Relaxed structures: P63/mmc C(0001) on P63/mmc Ti(0001)

13 cells of C(0001) on 9 of Ti(0001), with [52-70] along [11-20]; the film is strained by −0.7% and −0.7% in the plane and +0.2% along its normal. The learned potential PET-MAD placed the film on the substrate, for up to three pairs of terminations. DFT then relaxed up to 6 Å on each side of the interface, with the rest of the substrate held and the rest of the film rigid, and the same atoms of each slab alone.

The strained slab of P63/mmc C(0001) alone (C104), relaxed in r2SCAN+rVV10:
104
Lattice="8.79 0 0 -4.395 7.6124 0 0 0 24" pbc="T T F"
C 7.091 0.054 7.009
C 2.022 0.25 7.007
C 0.669 0.642 7.009
C 4.389 0.837 7.007
C 3.035 1.226 7.008
C 6.756 1.42 7.006
C 5.4 1.812 7.009
C 0.332 2.006 7.006
C -1.024 2.397 7.009
C 2.697 2.592 7.007
C 1.342 2.982 7.009
C 5.065 3.177 7.007
C 3.711 3.567 7.008
C -1.358 3.763 7.006
C 6.075 4.154 7.009
C 1.008 4.348 7.006
C -0.348 4.741 7.009
C 3.375 4.935 7.006
C 2.018 5.325 7.009
C -3.047 5.519 7.007
C 4.389 5.912 7.008
C -0.68 6.105 7.008
C -2.036 6.496 7.008
C 1.685 6.69 7.006
C 0.329 7.084 7.008
C 4.053 7.278 7.006
C 7.23 0.109 10.371
C 5.874 0.499 10.368
C 0.807 0.693 10.372
C -0.549 1.085 10.369
C 3.173 1.279 10.368
C 1.817 1.671 10.373
C 5.54 1.865 10.374
C 4.184 2.257 10.369
C -0.883 2.451 10.371
C 6.551 2.843 10.372
C 1.483 3.037 10.371
C 0.127 3.429 10.366
C 3.85 3.623 10.371
C 2.494 4.014 10.369
C 6.217 4.208 10.371
C 4.861 4.6 10.369
C -0.208 4.794 10.37
C -1.563 5.186 10.368
C 2.16 5.38 10.374
C 0.804 5.77 10.374
C 4.525 5.965 10.369
C 3.17 6.356 10.368
C -1.899 6.551 10.374
C -3.254 6.94 10.37
C 0.468 7.135 10.37
C -0.888 7.526 10.367
C 7.167 0.085 13.734
C 2.095 0.28 13.734
C 0.744 0.671 13.734
C 4.462 0.866 13.734
C 3.11 1.256 13.734
C 6.829 1.451 13.734
C 5.477 1.842 13.734
C 0.405 2.037 13.734
C -0.947 2.427 13.734
C 2.772 2.623 13.734
C 1.42 3.013 13.734
C 5.138 3.208 13.734
C 3.786 3.599 13.734
C -1.285 3.794 13.734
C 6.153 4.184 13.734
C 1.081 4.379 13.734
C -0.271 4.77 13.734
C 3.448 4.965 13.734
C 2.096 5.355 13.734
C -2.976 5.55 13.734
C 4.462 5.941 13.734
C -0.609 6.136 13.734
C -1.961 6.526 13.734
C 1.757 6.721 13.734
C 0.405 7.112 13.734
C 4.124 7.307 13.734
C 7.156 0.065 17.243
C 5.803 0.456 17.244
C 0.732 0.651 17.243
C 8.17 1.041 17.244
C 3.099 1.236 17.243
C 1.747 1.627 17.244
C 5.465 1.822 17.243
C 4.113 2.212 17.244
C -0.958 2.408 17.243
C 6.48 2.798 17.244
C 1.409 2.993 17.243
C 0.056 3.384 17.244
C 3.775 3.579 17.243
C 2.423 3.969 17.244
C 6.142 4.164 17.243
C 4.789 4.555 17.244
C -0.282 4.75 17.243
C -1.634 5.14 17.244
C 2.085 5.335 17.243
C 0.732 5.726 17.244
C 4.451 5.921 17.243
C 3.099 6.311 17.244
C -1.972 6.506 17.243
C -3.325 6.897 17.244
C 0.394 7.092 17.243
C -0.958 7.482 17.244
